Relaxed structures: Pnma CaH2(001) on P21/c TaON(11-1)

2 cells of CaH2(001) on 1 of TaON(11-1), with [110] along [101]; the film is strained by +4.5% and −4.7% in the plane and +0.1% along its normal. The learned potential PET-MAD placed the film on the substrate, for up to three pairs of terminations. DFT then relaxed up to 6 Å on each side of the interface, with the rest of the substrate held and the rest of the film rigid, and the same atoms of each slab alone.

The interface (24 Ca, 48 H, 24 N, 24 O and 24 Ta atoms), relaxed in r2SCAN+rVV10:
144
Lattice="6.5438 0 0 3.1038 6.3443 0 0 0 50.4" pbc="T T F"
O 4.089 2.143 6.572
N 1.186 1.317 6.869
N 5.754 4.385 6.914
O 5.665 0.135 7.328
Ta 5.869 2.36 7.338
O 2.901 4.214 7.62
Ta 4.271 5.789 7.581
Ta 2.66 2.187 7.916
Ta 7.475 5.063 7.885
N 3.007 0.143 8.351
N 7.354 3.153 8.588
O 4.774 2.341 8.937
O 3.967 6.031 9.512
N 7.826 5.365 9.902
N 2.562 2.02 10.087
Ta 5.969 6.264 10.392
Ta 7.719 3.397 10.633
O 5.7 4.272 10.602
O 6.407 1.862 10.944
Ta 4.399 2.723 10.859
Ta 9.214 6.247 11.132
N 3.019 4.136 11.387
N 4.255 0.787 11.615
O 1.554 0.071 11.946
O 7.421 3.72 12.619
N 4.733 3.007 12.953
N 9.066 6.002 13.183
Ta 2.867 3.895 13.44
Ta 4.587 1.079 13.714
O 2.597 1.918 13.671
Ta 1.284 0.357 13.916
O 6.378 5.863 13.959
Ta 6.108 3.886 14.19
N 6.453 1.779 14.447
N 4.242 4.774 14.677
O 8.098 4.061 15.011
O 4.317 1.366 15.684
N 1.629 0.652 16.018
N 5.963 3.648 16.248
Ta 6.307 1.541 16.505
O 9.141 5.908 16.736
Ta 4.587 5.069 16.779
O 3.274 3.509 17.024
Ta 7.828 4.348 16.981
Ta 3.004 1.532 17.255
N 6.453 5.769 17.512
N 7.683 2.42 17.742
O 4.994 1.707 18.076
O 4.317 5.356 18.749
N 8.172 4.653 19.079
N 2.856 1.284 19.312
Ta 6.304 5.528 19.584
Ta 1.48 2.719 19.82
O 6.026 3.557 19.784
Ta 4.718 1.986 20.042
O 6.713 1.149 20.074
Ta 3.015 5.524 20.316
N 3.342 3.413 20.55
N 4.584 0.051 20.813
O 5.012 5.724 21.199
O 7.72 3.022 21.769
N 5.056 2.265 22.116
N 2.855 5.263 22.38
Ta 3.195 3.199 22.618
Ta 4.99 0.362 22.899
O 3.011 1.156 23.106
Ta 4.694 5.932 23.204
O 6.745 5.135 23.349
Ta 6.456 3.107 23.362
N 6.729 1.076 23.724
N 4.565 4.022 23.858
O 1.882 3.193 24.108
H 4.787 0.399 24.792
H 4.904 6.246 25.116
H 6.285 3.242 25.29
Ca 3.123 1.685 25.51
Ca 8.062 4.598 25.73
Ca 6.495 1.285 26.425
H 3.241 3.632 26.434
H 6.734 6.054 26.554
H 1.544 2.533 26.688
Ca 4.976 4.694 26.788
H 4.553 2.03 27.228
H 9.255 5.658 27.28
H 2.006 0.507 28.058
H 6.863 4.093 28.071
Ca 2.471 3.123 28.578
Ca 4.267 0.044 28.652
H 6.202 1.286 28.809
H 4.345 4.33 28.86
H 3.815 1.871 29.827
H 8.66 5.012 29.822
Ca 5.696 3.076 30.068
Ca 3.976 6.248 30.068
H 1.389 2.406 30.517
H 6.213 5.578 30.517
H 5.523 0.819 31.501
H 3.803 3.991 31.501
Ca 3.287 1.488 31.951
Ca 8.11 4.66 31.951
H 1.415 0.263 32.214
H 6.239 3.436 32.214
H 1.973 2.793 33.185
H 6.797 5.965 33.185
Ca 6.646 1.569 33.451
Ca 4.926 4.741 33.451
H 4.409 2.234 33.903
H 2.689 5.407 33.903
H 1.996 0.651 34.882
H 6.82 3.823 34.882
Ca 2.512 3.158 35.335
Ca 7.336 6.33 35.335
H 6.103 1.208 35.598
H 4.383 4.38 35.598
H 3.827 1.851 36.571
H 8.65 5.023 36.571
Ca 5.696 3.076 36.835
Ca 3.976 6.248 36.835
H 1.389 2.406 37.284
H 6.213 5.578 37.284
H 5.523 0.819 38.268
H 3.803 3.991 38.268
Ca 3.287 1.488 38.718
Ca 8.11 4.66 38.718
H 1.415 0.263 38.982
H 6.239 3.436 38.982
H 1.979 2.803 39.928
H 6.803 5.975 39.928
Ca 6.642 1.57 40.165
Ca 4.922 4.742 40.165
H 4.418 2.268 40.64
H 2.698 5.44 40.64
H 2.027 0.677 41.531
H 6.851 3.849 41.531
Ca 2.502 3.129 42.141
Ca 7.325 6.301 42.141
H 6.061 1.19 42.253
H 4.341 4.362 42.253
H 3.916 1.892 43.412
Ca 5.764 3.14 43.39
H 8.74 5.064 43.412
Ca 4.044 6.312 43.39
H 1.127 2.181 43.883
H 5.951 5.353 43.883

The strained slab of Pnma CaH2(001) alone (24 Ca and 48 H atoms), relaxed in r2SCAN+rVV10:
72
Lattice="6.5438 0 0 3.1038 6.3443 0 0 0 32" pbc="T T F"
H 5.238 0.597 6.512
H 3.518 3.77 6.515
H 1.477 0.308 6.961
Ca 3.315 1.559 7
H 6.298 3.479 6.96
Ca 8.136 4.73 7.002
H 1.896 2.79 8.123
H 6.719 5.964 8.123
Ca 6.603 1.548 8.24
Ca 4.883 4.721 8.242
H 4.401 2.271 8.845
H 2.68 5.445 8.845
H 1.971 0.696 9.725
H 6.794 3.872 9.725
Ca 2.472 3.165 10.235
Ca 7.296 6.337 10.234
H 6.077 1.227 10.431
H 4.355 4.398 10.431
H 3.795 1.858 11.432
H 8.618 5.03 11.432
Ca 5.658 3.082 11.667
Ca 3.938 6.254 11.667
H 1.351 2.412 12.116
H 6.175 5.584 12.116
H 5.485 0.825 13.1
H 3.765 3.997 13.1
Ca 3.248 1.494 13.55
Ca 8.072 4.666 13.55
H 1.377 0.27 13.814
H 6.201 3.442 13.814
H 1.935 2.799 14.785
H 6.759 5.971 14.785
Ca 6.608 1.575 15.05
Ca 4.888 4.747 15.05
H 4.371 2.241 15.502
H 2.651 5.413 15.502
H 1.958 0.657 16.481
H 6.782 3.829 16.481
Ca 2.474 3.164 16.935
Ca 7.298 6.336 16.935
H 6.065 1.215 17.197
H 4.345 4.387 17.197
H 3.788 1.857 18.171
H 8.612 5.029 18.171
Ca 5.658 3.082 18.435
Ca 3.938 6.254 18.435
H 1.351 2.412 18.884
H 6.175 5.584 18.884
H 5.485 0.825 19.867
H 3.765 3.997 19.867
Ca 3.248 1.494 20.318
Ca 8.072 4.666 20.318
H 1.377 0.27 20.581
H 6.201 3.442 20.581
H 1.941 2.809 21.528
H 6.765 5.981 21.528
Ca 6.604 1.577 21.765
Ca 4.884 4.749 21.765
H 4.38 2.275 22.239
H 9.204 5.447 22.239
H 1.989 0.683 23.131
H 6.813 3.855 23.131
Ca 2.463 3.135 23.74
Ca 7.287 6.308 23.74
H 6.023 1.196 23.853
H 4.303 4.368 23.853
H 3.878 1.899 25.011
Ca 5.726 3.147 24.99
H 8.702 5.071 25.011
Ca 4.006 6.319 24.99
H 1.089 2.187 25.482
H 5.913 5.359 25.482
